Relaxed structures from a DFT study of these cases:
- S in place of one Ru atom in the top plane of the stepped Ru(10-15) surface
- S in place of one Ru atom 0.8 Å below the stepped Ru(10-15) surface
- S in place of one Ru atom 2.3 Å below the stepped Ru(10-15) surface
- S in place of one Ru atom 3.9 Å below the stepped Ru(10-15) surface

They can include metastable forms, forms that only their symmetry keeps from distorting, and reference structures, such as a clean host or a free molecule. Many lattices were held, and may come from another functional. Learned potentials proposed many of the starting structures, and made any amorphous part.

A slab (77 Ru and 1 S atoms), relaxed in rev-vdW-DF2 with the first 21 atoms held:
78
Lattice="12.5576 0 0 -0.8766 8.0795 0 0 0 23.3" pbc="T T F"
Ru 1.042 0.113 5.5
Ru 0.75 2.806 5.5
Ru 0.458 5.499 5.5
Ru 6.737 2.093 5.634
Ru 6.444 4.787 5.634
Ru 6.152 7.48 5.634
Ru 11.262 1.222 6.303
Ru 10.97 3.915 6.303
Ru 10.678 6.608 6.303
Ru 4.691 0.509 6.437
Ru 4.399 3.202 6.437
Ru 4.107 5.895 6.437
Ru 8.925 2.331 7.106
Ru 8.632 5.024 7.106
Ru 8.34 7.717 7.106
Ru 2.354 1.618 7.24
Ru 2.061 4.311 7.24
Ru 1.769 7.004 7.24
Ru 6.879 0.746 7.909
Ru 6.587 3.439 7.909
Ru 6.295 6.133 7.909
Ru 0.293 0.03 7.946
Ru 0.003 2.724 7.945
Ru -0.29 5.416 7.945
Ru 4.54 1.85 8.666
Ru 4.24 4.546 8.657
Ru 3.956 7.245 8.665
Ru 10.53 1.144 8.796
Ru 10.241 3.837 8.794
Ru 9.946 6.529 8.793
Ru 2.497 0.27 9.495
Ru 2.204 2.963 9.496
Ru 1.91 5.655 9.496
Ru 8.196 2.255 9.614
Ru 7.905 4.945 9.619
Ru 7.613 7.637 9.614
Ru 0.143 1.376 10.251
Ru -0.139 4.073 10.255
Ru -0.438 6.762 10.252
Ru 6.143 0.665 10.439
Ru 5.854 3.358 10.421
Ru 5.561 6.054 10.42
Ru 10.376 2.487 11.095
Ru 10.083 5.182 11.094
Ru 9.794 7.878 11.093
Ru 3.792 1.772 11.23
Ru 3.504 4.466 11.231
Ru 3.208 7.16 11.229
Ru 8.345 0.906 11.898
Ru 8.046 3.595 11.909
Ru 7.753 6.293 11.908
Ru 1.757 0.19 12.031
Ru 1.463 2.883 12.023
Ru 1.171 5.576 12.025
Ru 6.005 2.021 12.695
Ru 5.715 4.707 12.664
Ru 5.422 7.391 12.694
Ru 11.992 1.303 12.808
Ru 11.698 3.995 12.807
Ru 11.399 6.69 12.811
Ru 3.923 0.423 13.537
Ru 3.621 3.12 13.516
Ru 3.332 5.804 13.513
Ru 9.608 2.411 13.662
Ru 9.327 5.1 13.653
Ru 9.028 7.786 13.659
Ru 1.557 1.527 14.242
Ru 1.256 4.223 14.232
Ru 0.967 6.916 14.24
Ru 7.567 0.82 14.369
Ru 7.365 3.479 14.362
Ru 7.067 6.258 14.36
Ru 11.855 2.652 14.956
S 5.116 4.67 14.988
Ru 11.565 5.34 14.959
Ru 11.28 8.041 14.958
Ru 5.326 1.853 15.133
Ru 4.724 7.407 15.13

A slab (77 Ru and 1 S atoms), relaxed in rev-vdW-DF2 with the first 21 atoms held:
78
Lattice="12.5576 0 0 -0.8766 8.0795 0 0 0 23.3" pbc="T T F"
Ru 1.042 0.113 5.5
Ru 0.75 2.806 5.5
Ru 0.458 5.499 5.5
Ru 6.737 2.093 5.634
Ru 6.444 4.787 5.634
Ru 6.152 7.48 5.634
Ru 11.262 1.222 6.303
Ru 10.97 3.915 6.303
Ru 10.678 6.608 6.303
Ru 4.691 0.509 6.437
Ru 4.399 3.202 6.437
Ru 4.107 5.895 6.437
Ru 8.925 2.331 7.106
Ru 8.632 5.024 7.106
Ru 8.34 7.717 7.106
Ru 2.354 1.618 7.24
Ru 2.061 4.311 7.24
Ru 1.769 7.004 7.24
Ru 6.879 0.746 7.909
Ru 6.587 3.439 7.909
Ru 6.295 6.133 7.909
Ru 0.292 0.029 7.951
Ru -0.001 2.721 7.953
Ru -0.29 5.417 7.952
Ru 4.53 1.857 8.656
Ru 4.241 4.55 8.659
Ru 3.946 7.242 8.655
Ru 10.525 1.138 8.794
Ru 10.24 3.835 8.789
Ru 9.942 6.53 8.798
Ru 2.494 0.268 9.492
Ru 2.199 2.96 9.493
Ru 1.918 5.658 9.501
Ru 8.197 2.25 9.614
Ru 7.891 4.945 9.604
Ru 7.605 7.629 9.614
Ru 0.141 1.37 10.268
Ru -0.151 4.07 10.26
Ru -0.436 6.766 10.257
Ru 6.137 0.681 10.409
Ru 5.839 3.36 10.415
Ru 5.558 6.056 10.424
Ru 10.382 2.488 11.082
Ru 10.082 5.187 11.083
Ru 9.779 7.87 11.11
Ru 3.787 1.768 11.228
Ru 3.502 4.458 11.23
Ru 3.222 7.159 11.235
Ru 8.351 0.897 11.904
Ru 8.037 3.601 11.879
Ru 7.717 6.282 11.907
Ru 1.762 0.184 12.018
Ru 1.461 2.88 12.017
Ru 1.176 5.579 12.019
Ru 5.444 7.4 12.643
Ru 5.987 2.03 12.685
Ru 5.743 4.741 12.665
Ru 11.963 1.291 12.833
Ru 11.68 4.012 12.829
Ru 11.395 6.688 12.825
Ru 3.362 5.816 13.528
Ru 3.944 0.399 13.561
Ru 9.651 2.426 13.625
Ru 3.631 3.091 13.565
Ru 9.379 5.06 13.584
Ru 8.971 7.726 13.755
Ru 1.567 1.529 14.223
Ru 1.282 4.233 14.222
Ru 0.996 6.919 14.23
Ru 7.259 3.515 14.33
Ru 7.626 0.993 14.352
Ru 11.891 2.656 14.974
Ru 5.073 4.59 15.036
Ru 11.606 5.35 14.98
Ru 4.983 7.18 15.045
Ru 11.316 8.027 14.977
Ru 5.297 1.916 15.113
S 7.337 7.138 15.435

A slab (77 Ru and 1 S atoms), relaxed in rev-vdW-DF2 with the first 21 atoms held:
78
Lattice="12.5576 0 0 -0.8766 8.0795 0 0 0 23.3" pbc="T T F"
Ru 1.042 0.113 5.5
Ru 0.75 2.806 5.5
Ru 0.458 5.499 5.5
Ru 6.737 2.093 5.634
Ru 6.444 4.787 5.634
Ru 6.152 7.48 5.634
Ru 11.262 1.222 6.303
Ru 10.97 3.915 6.303
Ru 10.678 6.608 6.303
Ru 4.691 0.509 6.437
Ru 4.399 3.202 6.437
Ru 4.107 5.895 6.437
Ru 8.925 2.331 7.106
Ru 8.632 5.024 7.106
Ru 8.34 7.717 7.106
Ru 2.354 1.618 7.24
Ru 2.061 4.311 7.24
Ru 1.769 7.004 7.24
Ru 6.879 0.746 7.909
Ru 6.587 3.439 7.909
Ru 6.295 6.133 7.909
Ru 0.291 0.031 7.951
Ru -0.001 2.728 7.953
Ru -0.29 5.416 7.953
Ru 4.531 1.851 8.656
Ru 4.238 4.546 8.655
Ru 3.95 7.237 8.659
Ru 10.531 1.146 8.79
Ru 10.233 3.84 8.795
Ru 9.942 6.527 8.797
Ru 2.493 0.273 9.49
Ru 2.2 2.965 9.496
Ru 1.919 5.655 9.5
Ru 8.196 2.255 9.613
Ru 7.895 4.953 9.614
Ru 7.6 7.636 9.604
Ru 0.143 1.378 10.26
Ru -0.151 4.074 10.268
Ru -0.439 6.762 10.255
Ru 6.132 0.665 10.416
Ru 5.849 3.348 10.408
Ru 5.559 6.05 10.424
Ru 10.38 2.492 11.082
Ru 10.07 5.185 11.11
Ru 9.791 7.87 11.082
Ru 3.787 1.775 11.229
Ru 3.513 4.471 11.234
Ru 3.207 7.166 11.229
Ru 8.33 0.901 11.877
Ru 8.056 3.607 11.903
Ru 7.716 6.293 11.909
Ru 1.756 0.188 12.013
Ru 1.467 2.892 12.023
Ru 1.175 5.578 12.018
Ru 5.736 4.714 12.642
Ru 5.991 1.998 12.685
Ru 5.452 7.376 12.664
Ru 11.977 1.284 12.827
Ru 11.666 4.004 12.833
Ru 11.396 6.691 12.825
Ru 3.364 5.809 13.527
Ru 3.919 0.451 13.566
Ru 9.653 2.394 13.626
Ru 3.642 3.149 13.563
Ru 9.08 7.847 13.584
Ru 9.248 5.152 13.754
Ru 1.58 1.536 14.22
Ru 1.264 4.231 14.228
Ru 0.999 6.906 14.225
Ru 7.55 0.816 14.329
Ru 7.37 3.361 14.352
Ru 11.886 2.653 14.974
Ru 5.23 4.821 15.045
Ru 11.596 5.365 14.977
Ru 4.776 7.374 15.036
Ru 11.323 8.048 14.979
Ru 5.292 1.951 15.112
S 7.519 5.374 15.435

A slab (77 Ru and 1 S atoms), relaxed in rev-vdW-DF2 with the first 21 atoms held:
78
Lattice="12.5576 0 0 -0.8766 8.0795 0 0 0 23.3" pbc="T T F"
Ru 1.042 0.113 5.5
Ru 0.75 2.806 5.5
Ru 0.458 5.499 5.5
Ru 6.737 2.093 5.634
Ru 6.444 4.787 5.634
Ru 6.152 7.48 5.634
Ru 11.262 1.222 6.303
Ru 10.97 3.915 6.303
Ru 10.678 6.608 6.303
Ru 4.691 0.509 6.437
Ru 4.399 3.202 6.437
Ru 4.107 5.895 6.437
Ru 8.925 2.331 7.106
Ru 8.632 5.024 7.106
Ru 8.34 7.717 7.106
Ru 2.354 1.618 7.24
Ru 2.061 4.311 7.24
Ru 1.769 7.004 7.24
Ru 6.879 0.746 7.909
Ru 6.587 3.439 7.909
Ru 6.295 6.133 7.909
Ru 0.291 0.031 7.951
Ru 0.002 2.724 7.952
Ru -0.29 5.416 7.95
Ru 4.531 1.852 8.655
Ru 4.24 4.55 8.658
Ru 3.948 7.238 8.659
Ru 10.532 1.142 8.794
Ru 10.239 3.838 8.794
Ru 9.941 6.529 8.791
Ru 2.493 0.27 9.492
Ru 2.2 2.962 9.493
Ru 1.916 5.656 9.503
Ru 8.19 2.252 9.61
Ru 7.894 4.948 9.612
Ru 7.605 7.635 9.611
Ru 0.144 1.376 10.266
Ru -0.15 4.07 10.266
Ru -0.44 6.764 10.256
Ru 6.129 0.666 10.413
Ru 5.838 3.358 10.41
Ru 5.559 6.051 10.428
Ru 10.371 2.489 11.073
Ru 10.084 5.181 11.081
Ru 9.791 7.876 11.083
Ru 3.792 1.771 11.231
Ru 3.512 4.464 11.227
Ru 3.217 7.163 11.229
Ru 8.335 0.903 11.889
Ru 8.04 3.594 11.89
Ru 7.715 6.288 11.91
Ru 1.758 0.187 12.022
Ru 1.467 2.882 12.021
Ru 1.169 5.577 12.018
Ru 5.997 2.013 12.697
Ru 5.756 4.739 12.68
Ru 5.467 7.376 12.681
Ru 11.97 1.287 12.844
Ru 11.672 4.006 12.846
Ru 11.411 6.687 12.818
Ru 3.349 5.809 13.494
Ru 3.919 0.42 13.566
Ru 9.628 2.405 13.629
Ru 3.64 3.115 13.552
Ru 9.345 5.053 13.624
Ru 9.047 7.843 13.625
Ru 1.594 1.555 14.219
Ru 1.298 4.213 14.225
Ru 0.988 6.91 14.239
Ru 7.55 0.861 14.338
Ru 7.264 3.473 14.339
Ru 11.921 2.656 14.981
Ru 5.068 4.638 15.032
Ru 11.605 5.352 14.998
Ru 4.774 7.326 15.031
Ru 11.318 8.036 14.997
Ru 5.3 1.931 15.118
S 9.565 6.488 15.554

A slab (77 Ru and 1 S atoms), relaxed in rev-vdW-DF2 with the first 21 atoms held:
78
Lattice="12.5576 0 0 -0.8766 8.0795 0 0 0 23.3" pbc="T T F"
Ru 1.042 0.113 5.5
Ru 0.75 2.806 5.5
Ru 0.458 5.499 5.5
Ru 6.737 2.093 5.634
Ru 6.444 4.787 5.634
Ru 6.152 7.48 5.634
Ru 11.262 1.222 6.303
Ru 10.97 3.915 6.303
Ru 10.678 6.608 6.303
Ru 4.691 0.509 6.437
Ru 4.399 3.202 6.437
Ru 4.107 5.895 6.437
Ru 8.925 2.331 7.106
Ru 8.632 5.024 7.106
Ru 8.34 7.717 7.106
Ru 2.354 1.618 7.24
Ru 2.061 4.311 7.24
Ru 1.769 7.004 7.24
Ru 6.879 0.746 7.909
Ru 6.587 3.439 7.909
Ru 6.295 6.133 7.909
Ru 0.285 0.028 7.946
Ru -0.007 2.723 7.946
Ru -0.294 5.416 7.95
Ru 4.539 1.852 8.657
Ru 4.242 4.548 8.657
Ru 3.952 7.242 8.66
Ru 10.532 1.142 8.825
Ru 10.234 3.828 8.797
Ru 9.942 6.537 8.798
Ru 2.491 0.27 9.484
Ru 2.198 2.963 9.484
Ru 1.908 5.656 9.483
Ru 8.194 2.25 9.624
Ru 7.885 4.941 9.606
Ru 7.611 7.64 9.621
Ru 0.158 1.377 10.217
Ru -0.145 4.059 10.245
Ru -0.44 6.773 10.243
Ru 6.147 0.666 10.43
Ru 5.844 3.357 10.423
Ru 5.544 6.05 10.421
Ru 10.393 2.477 11.13
Ru 10.055 5.179 11.073
Ru 9.806 7.888 11.129
Ru 3.788 1.771 11.225
Ru 3.485 4.454 11.223
Ru 3.19 7.167 11.222
Ru 8.328 0.903 11.918
Ru 8.029 3.599 11.906
Ru 7.733 6.282 11.904
Ru 1.751 0.185 12.014
Ru 1.458 2.881 12.014
Ru 1.17 5.575 11.997
Ru 5.985 2.011 12.695
Ru 5.688 4.705 12.68
Ru 5.402 7.391 12.69
Ru 11.688 4.077 12.796
Ru 11.416 6.603 12.795
S 11.34 1.231 13.09
Ru 3.922 0.42 13.522
Ru 3.63 3.117 13.523
Ru 3.337 5.808 13.516
Ru 9.335 5.1 13.612
Ru 9.495 2.461 13.738
Ru 8.929 7.708 13.736
Ru 1.654 1.539 14.197
Ru 1.278 4.24 14.211
Ru 0.99 6.9 14.212
Ru 7.518 0.812 14.382
Ru 7.195 3.503 14.38
Ru 6.905 6.196 14.378
Ru 11.946 2.625 14.847
Ru 11.355 8.078 14.846
Ru 11.605 5.347 14.995
Ru 5.283 1.932 15.124
Ru 4.997 4.626 15.118
Ru 4.701 7.315 15.119

A slab (77 Ru and 1 S atoms), relaxed in rev-vdW-DF2 with the first 21 atoms held:
78
Lattice="12.5576 0 0 -0.8766 8.0795 0 0 0 23.3" pbc="T T F"
Ru 1.042 0.113 5.5
Ru 0.75 2.806 5.5
Ru 0.458 5.499 5.5
Ru 6.737 2.093 5.634
Ru 6.444 4.787 5.634
Ru 6.152 7.48 5.634
Ru 11.262 1.222 6.303
Ru 10.97 3.915 6.303
Ru 10.678 6.608 6.303
Ru 4.691 0.509 6.437
Ru 4.399 3.202 6.437
Ru 4.107 5.895 6.437
Ru 8.925 2.331 7.106
Ru 8.632 5.024 7.106
Ru 8.34 7.717 7.106
Ru 2.354 1.618 7.24
Ru 2.061 4.311 7.24
Ru 1.769 7.004 7.24
Ru 6.879 0.746 7.909
Ru 6.587 3.439 7.909
Ru 6.295 6.133 7.909
Ru 0.292 0.026 7.942
Ru -0.002 2.722 7.947
Ru -0.291 5.413 7.95
Ru 4.541 1.853 8.663
Ru 4.243 4.548 8.659
Ru 3.953 7.242 8.661
Ru 10.526 1.14 8.802
Ru 10.238 3.832 8.789
Ru 9.946 6.536 8.787
Ru 2.497 0.271 9.488
Ru 2.202 2.969 9.5
Ru 1.91 5.658 9.489
Ru 8.183 2.249 9.616
Ru 7.89 4.941 9.603
Ru 7.607 7.641 9.618
Ru 0.167 1.37 10.233
Ru -0.141 4.074 10.248
Ru -0.428 6.766 10.234
Ru 6.154 0.671 10.435
Ru 5.853 3.363 10.429
Ru 5.548 6.053 10.421
Ru 10.348 2.501 11.098
Ru 10.064 5.174 11.064
Ru 9.779 7.867 11.09
Ru 3.793 1.778 11.233
Ru 3.502 4.474 11.23
Ru 3.202 7.181 11.24
Ru 8.36 0.911 11.935
Ru 8.056 3.588 11.911
Ru 7.74 6.284 11.893
Ru 1.798 0.156 12.025
Ru 1.174 5.583 12.029
Ru 1.473 2.881 12.058
S 12.012 1.601 12.493
Ru 6.008 2.015 12.703
Ru 5.706 4.722 12.699
Ru 11.4 6.618 12.74
Ru 5.431 7.396 12.69
Ru 11.676 4.053 12.853
Ru 3.643 3.159 13.536
Ru 3.342 5.831 13.534
Ru 3.932 0.445 13.554
Ru 9.351 5.108 13.596
Ru 8.967 7.743 13.688
Ru 9.56 2.454 13.772
Ru 0.944 6.917 14.23
Ru 1.769 1.58 14.274
Ru 1.28 4.252 14.251
Ru 7.55 0.831 14.38
Ru 7.272 3.506 14.369
Ru 6.967 6.215 14.373
Ru 12.064 0.379 14.468
Ru 11.808 2.822 15.035
Ru 11.58 5.428 14.999
Ru 5.309 1.954 15.128
Ru 5.026 4.641 15.123
Ru 4.731 7.335 15.115

A slab (77 Ru and 1 S atoms), relaxed in rev-vdW-DF2 with the first 21 atoms held:
78
Lattice="12.5576 0 0 -0.8766 8.0795 0 0 0 23.3" pbc="T T F"
Ru 1.042 0.113 5.5
Ru 0.75 2.806 5.5
Ru 0.458 5.499 5.5
Ru 6.737 2.093 5.634
Ru 6.444 4.787 5.634
Ru 6.152 7.48 5.634
Ru 11.262 1.222 6.303
Ru 10.97 3.915 6.303
Ru 10.678 6.608 6.303
Ru 4.691 0.509 6.437
Ru 4.399 3.202 6.437
Ru 4.107 5.895 6.437
Ru 8.925 2.331 7.106
Ru 8.632 5.024 7.106
Ru 8.34 7.717 7.106
Ru 2.354 1.618 7.24
Ru 2.061 4.311 7.24
Ru 1.769 7.004 7.24
Ru 6.879 0.746 7.909
Ru 6.587 3.439 7.909
Ru 6.295 6.133 7.909
Ru 0.286 0.033 7.951
Ru -0.005 2.719 7.951
Ru -0.293 5.416 7.95
Ru 4.535 1.853 8.662
Ru 4.237 4.547 8.659
Ru 3.947 7.241 8.667
Ru 10.536 1.143 8.807
Ru 10.239 3.832 8.794
Ru 9.946 6.534 8.794
Ru 2.494 0.273 9.491
Ru 2.201 2.96 9.491
Ru 1.909 5.657 9.488
Ru 8.201 2.251 9.617
Ru 7.894 4.944 9.606
Ru 7.615 7.639 9.616
Ru -0.147 4.062 10.249
Ru -0.44 6.771 10.249
Ru 0.126 1.374 10.252
Ru 6.141 0.666 10.43
Ru 5.839 3.358 10.422
Ru 5.543 6.05 10.421
Ru 10.394 2.469 11.076
Ru 10.064 5.18 11.069
Ru 9.805 7.896 11.076
Ru 3.796 1.773 11.237
Ru 3.486 4.452 11.231
Ru 3.192 7.169 11.233
Ru 8.341 0.903 11.887
Ru 8.043 3.604 11.887
Ru 7.746 6.28 11.888
Ru 1.723 0.192 12.019
Ru 1.431 2.872 12.019
Ru 1.167 5.575 12.006
Ru 6.02 2.009 12.695
Ru 5.717 4.704 12.695
Ru 5.424 7.406 12.697
Ru 11.686 4.019 12.811
Ru 11.399 6.661 12.81
Ru 3.92 0.425 13.546
Ru 3.63 3.112 13.546
Ru 3.354 5.812 13.527
Ru 9.661 2.438 13.621
Ru 9.346 5.102 13.61
Ru 9.081 7.766 13.62
Ru 1.497 1.528 14.16
Ru 1.284 4.239 14.206
Ru 0.992 6.903 14.207
Ru 7.282 3.526 14.35
Ru 6.986 6.195 14.349
Ru 7.564 0.819 14.392
Ru 11.883 2.628 14.886
Ru 11.292 8.067 14.88
Ru 11.626 5.35 14.994
Ru 5.326 1.939 15.105
Ru 5.038 4.63 15.111
Ru 4.747 7.321 15.112
S 10.11 1.096 15.532

A slab (77 Ru and 1 S atoms), relaxed in rev-vdW-DF2 with the first 21 atoms held:
78
Lattice="12.5576 0 0 -0.8766 8.0795 0 0 0 23.3" pbc="T T F"
Ru 1.042 0.113 5.5
Ru 0.75 2.806 5.5
Ru 0.458 5.499 5.5
Ru 6.737 2.093 5.634
Ru 6.444 4.787 5.634
Ru 6.152 7.48 5.634
Ru 11.262 1.222 6.303
Ru 10.97 3.915 6.303
Ru 10.678 6.608 6.303
Ru 4.691 0.509 6.437
Ru 4.399 3.202 6.437
Ru 4.107 5.895 6.437
Ru 8.925 2.331 7.106
Ru 8.632 5.024 7.106
Ru 8.34 7.717 7.106
Ru 2.354 1.618 7.24
Ru 2.061 4.311 7.24
Ru 1.769 7.004 7.24
Ru 6.879 0.746 7.909
Ru 6.587 3.439 7.909
Ru 6.295 6.133 7.909
Ru -0.006 2.728 7.949
Ru -0.298 5.412 7.95
Ru 0.294 0.029 7.952
Ru 4.289 4.553 8.633
Ru 4.54 1.854 8.666
Ru 3.955 7.243 8.667
Ru 10.523 1.142 8.799
Ru 10.239 3.835 8.797
Ru 9.944 6.532 8.799
Ru 2.492 0.271 9.494
Ru 2.182 2.928 9.496
Ru 1.881 5.687 9.497
Ru 8.178 2.263 9.628
Ru 7.899 4.944 9.623
Ru 7.599 7.624 9.627
Ru 0.14 1.374 10.254
Ru -0.144 4.071 10.274
Ru -0.439 6.765 10.253
Ru 6.145 0.666 10.445
Ru 5.886 3.343 10.443
Ru 5.587 6.075 10.443
S 3.378 4.455 10.785
Ru 10.371 2.486 11.093
Ru 10.081 5.181 11.096
Ru 9.787 7.876 11.105
Ru 3.811 1.715 11.258
Ru 3.212 7.226 11.257
Ru 8.343 0.902 11.921
Ru 8.063 3.604 11.917
Ru 7.768 6.286 11.914
Ru 1.756 0.19 12.032
Ru 1.445 2.873 12.049
Ru 1.15 5.582 12.051
Ru 6.009 2.021 12.717
Ru 5.704 4.704 12.739
Ru 5.426 7.391 12.716
Ru 12.006 1.323 12.822
Ru 11.689 3.995 12.845
Ru 11.425 6.672 12.825
Ru 3.931 0.426 13.556
Ru 3.661 3.104 13.629
Ru 3.368 5.828 13.62
Ru 9.641 2.402 13.65
Ru 9.352 5.105 13.653
Ru 9.053 7.797 13.659
Ru 1.299 4.226 14.246
Ru 1.57 1.539 14.254
Ru 0.988 6.91 14.255
Ru 7.57 0.82 14.378
Ru 7.286 3.514 14.375
Ru 6.993 6.203 14.375
Ru 11.893 2.658 14.993
Ru 11.606 5.348 14.994
Ru 11.274 8.038 14.964
Ru 5.338 1.948 15.143
Ru 5.055 4.633 15.145
Ru 4.753 7.313 15.14

A slab (77 Ru and 1 S atoms), relaxed in rev-vdW-DF2 with the first 21 atoms held:
78
Lattice="12.5576 0 0 -0.8766 8.0795 0 0 0 23.3" pbc="T T F"
Ru 1.042 0.113 5.5
Ru 0.75 2.806 5.5
Ru 0.458 5.499 5.5
Ru 6.737 2.093 5.634
Ru 6.444 4.787 5.634
Ru 6.152 7.48 5.634
Ru 11.262 1.222 6.303
Ru 10.97 3.915 6.303
Ru 10.678 6.608 6.303
Ru 4.691 0.509 6.437
Ru 4.399 3.202 6.437
Ru 4.107 5.895 6.437
Ru 8.925 2.331 7.106
Ru 8.632 5.024 7.106
Ru 8.34 7.717 7.106
Ru 2.354 1.618 7.24
Ru 2.061 4.311 7.24
Ru 1.769 7.004 7.24
Ru 6.879 0.746 7.909
Ru 6.587 3.439 7.909
Ru 6.295 6.133 7.909
Ru -0.005 2.729 7.946
Ru 0.295 0.029 7.951
Ru -0.292 5.413 7.95
Ru 4.24 4.527 8.623
Ru 3.952 7.244 8.647
Ru 4.53 1.861 8.672
Ru 10.523 1.14 8.796
Ru 10.241 3.835 8.796
Ru 9.944 6.53 8.796
Ru 2.485 0.292 9.49
Ru 2.191 2.966 9.472
Ru 1.914 5.651 9.501
Ru 8.179 2.264 9.625
Ru 7.895 4.945 9.618
Ru 7.606 7.636 9.62
Ru 0.138 1.368 10.247
Ru -0.135 4.059 10.257
Ru -0.44 6.762 10.252
Ru 6.146 0.666 10.433
Ru 5.898 3.319 10.422
Ru 5.558 6.033 10.429
Ru 10.371 2.485 11.092
Ru 10.08 5.178 11.091
Ru 9.787 7.873 11.097
Ru 3.793 1.796 11.246
S 3.522 4.955 11.195
Ru 3.198 7.276 11.224
Ru 8.343 0.9 11.909
Ru 8.063 3.598 11.915
Ru 7.761 6.286 11.904
Ru 1.748 0.195 12.021
Ru 1.446 2.863 12.028
Ru 1.121 5.568 12.04
Ru 6.003 2.009 12.706
Ru 5.717 4.665 12.726
Ru 5.433 7.396 12.705
Ru 12 1.317 12.816
Ru 11.687 3.991 12.834
Ru 11.414 6.678 12.821
Ru 3.363 5.77 13.487
Ru 3.919 0.427 13.552
Ru 3.645 3.081 13.63
Ru 9.344 5.101 13.647
Ru 9.632 2.393 13.651
Ru 9.049 7.79 13.652
Ru 1.565 1.528 14.248
Ru 1.283 4.211 14.242
Ru 0.989 6.903 14.243
Ru 7.558 0.803 14.374
Ru 7.286 3.505 14.372
Ru 6.991 6.195 14.362
Ru 11.875 2.649 14.982
Ru 11.602 5.344 14.983
Ru 11.276 8.032 14.963
Ru 5.332 1.93 15.138
Ru 5.042 4.622 15.129
Ru 4.727 7.313 15.106
